Relaxed structures: amorphous Sn35Zn27Al25Ga13 oxide

A learned potential made each cell by melting and quenching, and DFT then relaxed it at 0 K.

A cell of the glass, with its volume free (Al9Ga5O60Sn14Zn11), relaxed in r2SCAN+rVV10:
99
Lattice="10.5319 0 0 0 10.5319 0 0 0 10.5319" pbc="T T T"
Ga 6.706 2.142 0.032
O 1.769 8.037 0.005
O 5.288 0.971 0.142
Zn 1.856 1.461 0.074
Sn 9.193 0.24 0.161
O 3.212 3.203 0.176
O 7.098 5.344 0.327
O 7.826 9.452 0.449
O 0.921 5.092 0.473
Sn 7.709 7.348 0.681
O 9.673 7.237 0.891
Sn 4.965 9.699 0.951
O 5.895 7.885 1.11
O 2.816 0.204 1.284
Al 2.064 9.067 1.421
Zn 4.786 3.15 1.539
O 1.064 2.29 1.638
O 9.067 3.96 1.722
O 6.673 2.848 1.753
Sn 2.097 4.102 1.753
Zn 4.509 6.641 1.775
Al 7.262 4.579 1.928
O 3.633 8.465 1.92
O 9.002 0.971 2.096
Zn 9.892 5.775 2.348
O 5.485 4.954 2.546
O 0.798 9.536 2.51
O 2.882 5.789 2.558
O 7.877 6.18 2.668
O 5.853 10.213 2.696
Al 2.488 1.116 2.827
O 3.398 2.729 2.821
Sn 10.105 2.593 2.945
Sn 7.688 0.046 3.335
O 0.765 4.368 3.332
O 8.273 8.601 3.327
O 0.226 6.947 3.692
Sn 10.197 8.868 3.945
O 3.669 0.34 3.999
O 1.128 1.422 3.976
Al 5.401 4.836 4.289
Sn 1.95 6.103 4.3
Ga 7.347 7.222 4.375
Al 5.034 9.784 4.421
Zn 4.621 2.042 4.453
O 5.613 8.078 4.472
O 9.11 2.923 4.578
O 9.177 0.023 4.684
O 6.378 0.497 4.877
O 5.906 3.32 5.017
O 3.948 5.382 5.139
O 6.746 5.609 5.062
O 2.69 7.786 5.188
Al 1.816 1.54 5.571
O 3.216 2.547 5.718
Zn 10.461 4.025 5.729
Zn 4.555 7.236 5.891
O 0.119 8.681 5.881
Zn 9.318 1.51 5.995
O 1.516 5.068 5.953
Al 7.304 4.023 6.069
O 8.12 7.705 6.179
O 2.172 0.02 6.335
O 8.915 4.863 6.309
Al 1.789 8.821 6.275
Ga 3.121 4.225 6.403
O 4.909 9.734 6.456
O 0.613 2.324 6.594
O 7.68 2.355 6.801
Sn 6.508 0.786 6.877
Ga 9.159 9.116 7.127
O 9.795 0.291 7.51
O 6.81 4.929 7.62
Sn 8.464 6.251 7.663
O 4.749 6.938 7.813
O 7.401 9.821 7.788
O 4.958 1.415 7.948
O 2.42 8.708 7.899
Sn 3.599 10.385 7.868
O 3.54 4.039 8.155
Zn 6.067 8.483 8.196
Ga 0.526 1.38 8.294
O 9.715 7.811 8.374
O 1.743 6.16 8.604
O 2.618 1.347 8.779
Al 4.095 2.606 9.097
O 7.136 7.13 9.122
Zn 1.807 4.303 9.194
O 9.478 5.335 9.168
Sn 5.803 5.398 9.25
Sn 3.24 7.382 9.184
O 0.531 2.869 9.379
O 4.457 9.173 9.453
O 5.629 3.386 9.664
Sn 0.255 6.769 9.832
O 0.441 0.169 9.959
O 8.402 1.923 9.956
Zn 9.554 3.736 10.28
O 4.229 6.048 10.338

A cell of the glass, with its volume free (Al11Ga5O62Sn14Zn10), relaxed in r2SCAN+rVV10:
102
Lattice="10.5519 0 0 0 10.5519 0 0 0 10.5519" pbc="T T T"
O 4.829 9.868 0.114
O 9.685 10.128 0.099
O 8.525 5.826 0.151
O 1.541 1.82 0.269
O 4.094 1.894 0.319
O 0.003 4.113 0.268
O 3.721 4.771 0.528
O 6.359 3.495 0.668
Sn 0.542 8.753 0.82
Al 8.06 9.565 0.844
Zn 5.134 8.197 0.961
Al 2.309 6.052 1.235
O 6.249 6.529 1.274
O 9.1 2.006 1.417
Sn 2.781 2.978 1.497
O 3.629 7.173 1.649
O 2.095 10.021 1.556
O 9.134 8.227 1.697
Sn 5.38 4.839 1.92
O 1.136 7.246 2.031
Zn 7.312 2.513 2.05
Sn 8.177 6.211 2.072
Zn 10.408 4.091 2.174
O 1.808 4.608 2.192
O 7.486 9.97 2.485
Ga 10.212 1.571 2.829
O 4.332 3.353 2.778
O 1.58 1.993 2.931
O 7.239 4.508 2.881
O 9.857 5.727 2.919
O 10.399 10.323 3.011
Al 3.461 7.688 3.318
O 5.134 8.585 3.393
Sn 2.154 0.134 3.474
O 4.12 0.733 3.563
Sn 9.015 8.959 3.645
O 6.569 1.809 3.696
O 4.854 5.91 3.748
Al 0.638 6.512 3.823
O 7.762 7.263 3.761
O 9.795 3.025 3.862
Sn 6.067 10.401 3.89
O 2.516 8.897 4.138
O 2.435 6.478 4.204
Ga 6.048 7.199 4.35
O 10.52 8.013 4.632
Sn 4.462 2.449 4.655
Zn 7.808 3.411 4.696
Zn 0.86 3.625 5.035
O 2.887 3.778 5.024
Al 3.555 5.382 4.977
O 7.867 9.697 5.077
O 1.295 0.299 5.269
O 0.292 5.458 5.284
O 5.87 3.485 5.587
O 5.681 0.166 5.84
O 5.952 7.812 6.042
Sn 1.347 8.892 5.999
Zn 10.315 0.938 6.349
O 3.593 1.615 6.262
O 8.547 1.876 6.258
O 8.077 4.691 6.287
O 4.453 5.816 6.401
Ga 7.482 8.636 6.626
Ga 10.067 6.251 6.733
O 3.233 8.733 6.721
O 0.439 2.762 6.752
Zn 7.098 0.928 6.98
Sn 6.105 4.684 7.187
O 8.793 7.492 7.166
O 0.057 9.844 7.24
Sn 4.168 10.459 7.202
O 1.069 7.276 7.287
Zn 2.339 2.449 7.41
Sn 9.088 3.37 7.534
Al 4.716 7.368 7.462
O 7.699 9.843 8.041
O 9.977 5.064 8.223
O 6.162 6.384 8.239
O 5.199 8.981 8.217
O 7.184 3.304 8.411
O 2.79 0.677 8.481
O 5.636 0.951 8.466
Zn 9.524 8.894 8.475
O 4.654 3.991 8.575
O 3.49 6.684 8.646
O 2.056 3.722 8.846
Al 1.858 7.44 8.901
O 9.818 2.152 9.111
Al 3.262 4.995 9.265
Al 6.261 9.926 9.366
Sn 5.628 2.574 9.642
O 10.406 7.642 9.725
Al 0.75 2.97 9.751
Zn 7.136 6.712 9.765
O 1.997 8.936 9.871
Ga 10.232 5.738 9.958
O 1.695 6.036 10.097
Sn 3.008 0.149 10.383
O 7.373 0.594 10.428
Al 9.034 1.223 10.381
O 7.047 8.579 10.361

A cell of the glass, with its volume free (Al10Ga6O63Sn14Zn11), relaxed in r2SCAN+rVV10:
104
Lattice="10.8906 0 0 0 10.8906 0 0 0 10.8906" pbc="T T T"
Sn 1.105 0.66 0.053
O 1.529 2.791 0.109
Al 7.775 7.351 0.105
Zn 6.002 4.72 0.369
Sn 6.58 1.757 0.493
Al 2.793 5.341 0.629
Zn 4.631 7.664 0.809
O 7.763 8.991 0.773
Ga 9.057 10.51 0.78
Al 10.227 5.775 0.995
O 6.349 6.633 0.982
O 7.574 3.41 1.1
O 2.848 7.079 1.09
O 10.539 1.491 1.249
O 4.379 4.765 1.333
O 10.1 4.069 1.565
O 1.744 10.357 1.552
O 5.038 1.606 1.696
O 4.824 9.503 1.709
Ga 3.609 0.29 1.761
O 7.484 0.402 1.888
Al 6.599 9.749 1.876
Sn 0.896 3.098 2.069
O 1.995 4.831 2.229
O 8.58 5.919 2.226
O 0.017 6.951 2.155
O 2.518 1.88 2.359
Zn 4.206 3.22 2.368
O 9.764 10.037 2.5
Al 0.595 10.032 2.798
Sn 8.281 3.97 2.893
Sn 1.979 6.882 2.905
Zn 6.468 6.287 3.108
Zn 8.835 0.585 3.447
O 6.423 9.075 3.516
O 6.382 4.291 3.633
O 1.315 8.663 3.629
O 3.694 10.757 3.632
O 9.145 2.397 3.749
Al 4.548 9.18 3.723
Sn 9.774 6.655 3.841
O 3.768 7.499 3.751
O 0.876 2.844 4.117
O 0.822 0.104 4.308
O 3.931 2.928 4.293
Sn 2.447 1.438 4.351
O 0.778 6.158 4.434
O 7.859 7.02 4.409
O 9.322 4.751 4.508
Al 10.261 3.229 5.001
O 9.872 8.402 5.092
Sn 7.762 8.908 5.086
O 8.049 10.819 5.107
Sn 4.853 4.349 5.234
O 5.594 6.213 5.163
O 4.713 8.961 5.517
Sn 0.811 9.26 5.535
O 3.222 5.549 5.75
Al 4.061 7.26 5.702
O 2.928 0.907 6.154
Zn 7.347 6.01 6.168
O 2.087 7.846 6.232
O 0.196 4.255 6.336
Sn 1.336 5.885 6.31
O 9.465 2.484 6.44
Zn 4.157 10.355 6.635
Zn 8.446 0.938 6.676
O 7.381 8.056 6.853
O 0.432 10.51 7.005
O 4.833 3.893 7.185
O 9.259 6.186 7.199
O 7.44 4.398 7.377
Sn 9.435 4.201 7.537
O 4.635 7.01 7.463
Ga 1.8 1.001 7.689
O 6.873 1.531 7.788
O 2.072 2.811 7.957
Al 8.711 7.64 8.044
Ga 6.244 3.189 8.138
O 5.74 9.989 8.063
O 8.588 10.373 8.129
Zn 3.956 5.401 8.223
O 2.958 10.426 8.216
O 1.269 5.796 8.268
Ga 5.839 8.103 8.306
O 10.29 8.288 8.464
Ga 10.368 10.17 8.685
Al 7.148 0.179 8.884
O 0.498 0.897 9.076
O 10.142 3.732 9.33
O 7.37 7.528 9.254
Sn 1.373 3.983 9.357
Zn 0.208 6.914 9.53
Sn 4.28 10.225 9.631
O 3.209 4.844 9.845
O 4.694 8.324 9.888
O 6.035 3.245 9.969
O 5.998 0.145 10.296
O 8.296 1.077 10.364
O 9.309 6.575 10.629
O 10.496 10.016 10.611
O 3.204 0.521 10.775
O 0.877 5.544 10.84
Zn 9.466 2.689 10.868

A cell of the glass, with its volume free (Al9Ga5O60Sn14Zn11), relaxed in r2SCAN+rVV10:
99
Lattice="10.4149 0 0 0 10.4149 0 0 0 10.4149" pbc="T T T"
O 2.902 6.567 0.017
O 7.8 6.826 0.214
O 1.248 1.434 0.324
O 9.429 4.027 0.419
O 5.427 7.441 0.549
O 3.579 9.563 0.559
O 0.796 9.313 0.833
O 6.154 10.16 0.848
O 6.96 2.332 0.891
O 1.758 4.03 1.135
O 0.039 6.786 1.127
Zn 2.254 8.049 1.076
O 4.002 1.743 1.228
Sn 4.312 5.784 1.264
O 8.531 9.137 1.314
Sn 7.863 0.603 1.602
Al 0.633 0.669 1.844
O 9.509 1.671 1.938
Al 5.538 2.597 1.94
Ga 6.893 7.319 1.861
O 4.362 3.94 2.179
Al 9.998 8.311 2.154
Al 2.737 3.067 2.278
Zn 8.874 3.541 2.269
Zn 1.105 5.519 2.347
Sn 4.684 10.076 2.321
O 6.048 5.755 2.446
O 3.018 6.916 2.564
O 1.916 1.548 2.878
O 8.419 7.511 3.025
O 5.914 8.565 3.034
O 0.012 9.892 3.099
O 5.538 1.268 3.173
O 7.029 3.254 3.244
O 3.071 9.683 3.419
O 0.531 7.344 3.505
O 2.188 4.229 3.589
O 9.852 4.636 3.562
O 7.842 0.147 3.688
Sn 6.05 4.783 4.299
Ga 7.303 8.745 4.286
Al 2.151 0.576 4.414
Sn 2.391 7.85 4.359
Sn 9.388 6.418 4.528
Zn 0.644 3.398 4.578
Sn 7.112 1.802 4.798
O 4.415 3.52 4.828
O 7.412 6.105 5.002
O 0.641 1.509 5.098
Al 3.033 4.783 5.109
O 4.564 5.96 5.062
Sn 9.921 10.234 5.118
O 8.999 8.42 5.307
O 1.431 9.484 5.306
O 1.953 6.226 5.437
O 7.089 3.672 5.806
O 3.724 8.463 5.772
O 3.053 1.135 5.871
O 5.721 1.115 5.974
O 8.59 1.148 5.974
Al 4.384 2.259 6.03
O 6.55 8.688 5.98
O 1.895 3.767 6.168
O 9.614 5.632 6.365
Sn 5.173 7.326 6.461
Ga 7.84 5.077 6.826
Zn 1.537 2.017 7.003
Zn 2.733 9.582 6.975
Zn 1.063 5.348 7.058
Zn 8.187 8.607 7.158
O 9.889 9.936 7.274
O 6.416 6.179 7.474
O 4.762 2.997 7.572
O 3.303 5.49 7.795
Ga 9.113 1.155 7.946
Zn 5.968 1.424 7.929
O 0.052 2.421 8.233
O 1.729 8.052 8.245
O 4.398 7.887 8.332
O 1.966 0.274 8.41
O 7.611 1.975 8.501
Al 3.995 4.117 8.636
O 8.155 4.911 8.729
Al 2.939 6.903 8.727
O 6.962 8.986 8.737
O 4.645 0.38 8.841
O 9.504 7.798 8.893
O 0.715 5.159 8.985
Sn 0.498 9.397 9.06
O 2.734 2.958 9.17
Zn 6.441 5.991 9.395
O 9.246 0.062 9.651
Sn 5.217 9.077 9.729
Zn 7.833 3.286 9.809
Sn 3.104 1.08 9.948
Sn 0.82 3.313 9.919
Sn 9.55 5.964 9.926
O 5.029 4.746 9.98
Ga 8.284 8.762 9.956

A cell of the glass, with its volume free (Al11Ga5O63Sn14Zn11), relaxed in r2SCAN+rVV10:
104
Lattice="10.9776 0 0 0 10.9776 0 0 0 10.9776" pbc="T T T"
O 7.851 8.068 0.012
Al 10.779 1.655 0.141
Al 7.46 6.404 0.434
O 1.208 5.507 0.497
O 10.588 7.457 0.452
O 5.411 9.177 0.538
O 10.404 10.944 0.707
Ga 5.618 2.586 0.828
Zn 9.625 9.067 0.769
Zn 8.302 0.859 1.074
O 4.3 1.196 1.111
O 9.533 2.45 1.08
O 8.699 5.372 1.125
Sn 2.929 4.811 1.333
Sn 4.196 7.7 1.348
O 2.217 7.992 1.332
O 1.315 1.451 1.404
Ga 10.555 5.931 1.569
O 4.912 4.069 1.676
O 6.197 6.795 1.707
O 7.113 2.305 1.93
O 8.31 10.125 2.087
Al 0.445 10.909 2.248
Sn 6.555 9.286 2.368
Sn 8.708 3.653 2.461
O 2.097 10.196 2.587
O 3.815 6.193 2.715
O 10.837 9.22 2.692
Sn 3.829 0.06 2.815
O 10.433 4.498 2.829
O 2.123 4.101 2.945
Al 1.361 8.277 2.945
O 5.779 0.083 3.027
O 4.582 8.878 2.977
Sn 5.669 5.28 3.077
O 0.608 6.628 3.086
Zn 1.372 2.287 3.401
O 10.822 0.947 3.599
O 7.51 4.831 3.629
Zn 6.738 1.63 3.758
O 7.517 8.319 3.84
Zn 9.25 9.284 3.791
Al 0.82 4.977 3.893
O 3.199 1.52 4
O 8.594 2.632 4.367
O 5.568 3.136 4.436
O 2.268 8.231 4.493
Zn 4.13 7.768 4.583
O 5.591 6.399 4.761
O 0.776 3.389 4.891
O 7.456 0.424 5.101
Sn 9.597 1.024 5.227
Al 4.162 2.397 5.182
Al 6.889 7.588 5.309
Zn 7.181 3.769 5.448
O 9.802 10.016 5.473
O 1.245 5.663 5.594
O 3.437 3.768 6.008
Ga 1.734 7.368 6.035
O 5.68 8.638 6.057
Al 1.687 4.049 6.185
O 8.378 7.212 6.19
O 4.616 1.049 6.318
Zn 4.599 5.308 6.39
O 3.544 6.956 6.641
O 10.384 2.136 6.739
Sn 6.575 0.543 6.862
O 6.484 5.09 6.922
Zn 9.536 8.673 6.858
O 0.521 8.275 7.05
O 6.839 2.557 7.225
Zn 8.37 5.81 7.345
Al 4.533 8.29 7.322
O 3.208 9.415 7.382
O 8.479 0.588 7.45
O 1.568 0.382 7.604
Zn 8.896 2.579 7.934
O 1.527 3.588 7.884
Sn 3.628 0.303 7.981
Ga 0.583 1.858 8.166
O 5.584 10.516 8.344
O 8.077 9.083 8.35
O 8.549 4.388 8.514
Sn 1.447 9.365 8.533
O 4.423 4.833 8.597
Sn 6.526 3.989 8.716
O 5.236 7.801 8.885
O 3.778 1.97 9.008
Ga 3.015 3.662 8.99
Sn 9.095 10.71 9.117
O 10.658 9.601 9.341
O 9.848 1.576 9.446
O 1.968 7.719 9.461
Al 4.89 6.223 9.602
Sn 6.602 9.171 9.769
O 2.822 10.567 9.835
O 1.107 2.057 9.955
O 6.51 5.681 10.059
O 6.321 2.695 10.152
O 7.609 10.846 10.448
Sn 2.743 1.366 10.844
O 3.115 3.469 10.845
O 3.842 6.265 10.972
Al 1.297 7.227 10.954

A cell of the glass, with its volume free (Al9Ga5O60Sn14Zn11), relaxed in r2SCAN+rVV10:
99
Lattice="10.5104 0 0 0 10.5104 0 0 0 10.5104" pbc="T T T"
Zn 2.629 3.081 0.078
O 4.14 4.254 0.06
O 0.382 7.162 0.079
O 9.329 9.404 0.249
O 6.958 4.42 0.311
Ga 1.585 5.876 0.28
O 8.159 6.605 0.529
Zn 4.302 0.388 0.63
O 2.501 1.3 0.631
O 10.198 1.569 0.807
O 4.052 8.938 0.86
O 6.75 9.797 0.856
Sn 8.334 0.469 1.035
Al 6.583 2.893 1.12
Ga 9.511 7.719 1.089
O 1.205 4.288 1.167
O 5.482 6.683 1.199
O 5.167 1.893 1.34
O 1.395 9.437 1.352
Al 9.789 3.347 1.584
O 2.781 6.563 1.602
Ga 7.337 5.473 1.889
Al 2.682 8.348 1.875
Zn 5.893 8.522 1.908
Sn 4.355 5.147 1.965
O 8.128 2.431 2.121
Sn 1.341 0.824 2.184
O 9.152 4.835 2.403
O 6.022 4.133 2.515
O 3.231 3.786 2.946
Al 1.541 4.181 2.944
O 9.69 7.816 2.909
O 8.823 0.065 2.961
O 0.472 2.73 2.993
Zn 4.607 2.087 3.217
O 3.14 0.721 3.274
O 7.443 6.388 3.587
O 2.879 8.411 3.602
Al 8.008 1.517 3.65
O 6.324 1.103 3.768
O 0.964 5.62 3.811
O 5.708 8.517 3.803
O 0.808 10.348 3.917
O 4.317 5.869 3.974
Sn 9.459 6.028 4.064
Sn 9.64 9.287 4.407
Zn 2.276 6.874 4.576
Ga 6.125 10.062 4.699
Sn 5.93 6.747 4.828
Sn 2.698 10.032 4.816
O 9.015 1.933 4.988
Zn 10.502 3.151 5.123
O 4.403 2.568 5.168
O 9.04 4.562 5.449
O 9.69 7.517 5.418
O 7.839 9.868 5.353
Sn 3.855 4.435 5.536
O 1.825 3.68 5.564
O 4.649 10.287 5.846
O 5.969 4.906 5.852
O 1.925 8.703 6.1
O 3.241 6.247 6.213
O 10.177 10.204 6.253
O 6.133 7.701 6.518
O 2.319 0.723 6.573
Sn 8.584 0.803 6.651
O 6.839 1.933 6.652
Sn 7.536 3.874 6.751
Sn 4.096 1.653 6.901
Al 1.072 10.06 7.303
Zn 1.521 4.227 7.394
Zn 9.84 7.241 7.388
O 0.751 5.96 7.483
O 9.255 2.596 7.604
O 3.826 3.661 7.585
Zn 5.123 9.323 7.585
Sn 2.243 7.275 7.682
O 7.949 5.412 8.001
Al 6.821 6.995 8.022
O 7.74 0.224 8.345
O 8.367 7.792 8.311
O 0.804 8.576 8.29
O 4.973 0.826 8.492
O 6.289 3.355 8.528
O 3.573 8.55 8.459
Al 6.625 1.602 8.672
O 5.431 6.005 8.733
O 0.485 0.482 8.759
Al 4.911 4.349 8.947
O 1.501 3.256 9.005
O 6.056 8.379 9.077
Sn 10.348 2.266 9.282
O 2.813 6.265 9.432
Zn 7.787 9.154 9.491
Ga 8.299 5.135 9.802
Sn 4.509 7.425 9.933
Zn 0.699 9.38 10.036
O 7.363 1.778 10.325
O 9.523 3.831 10.315
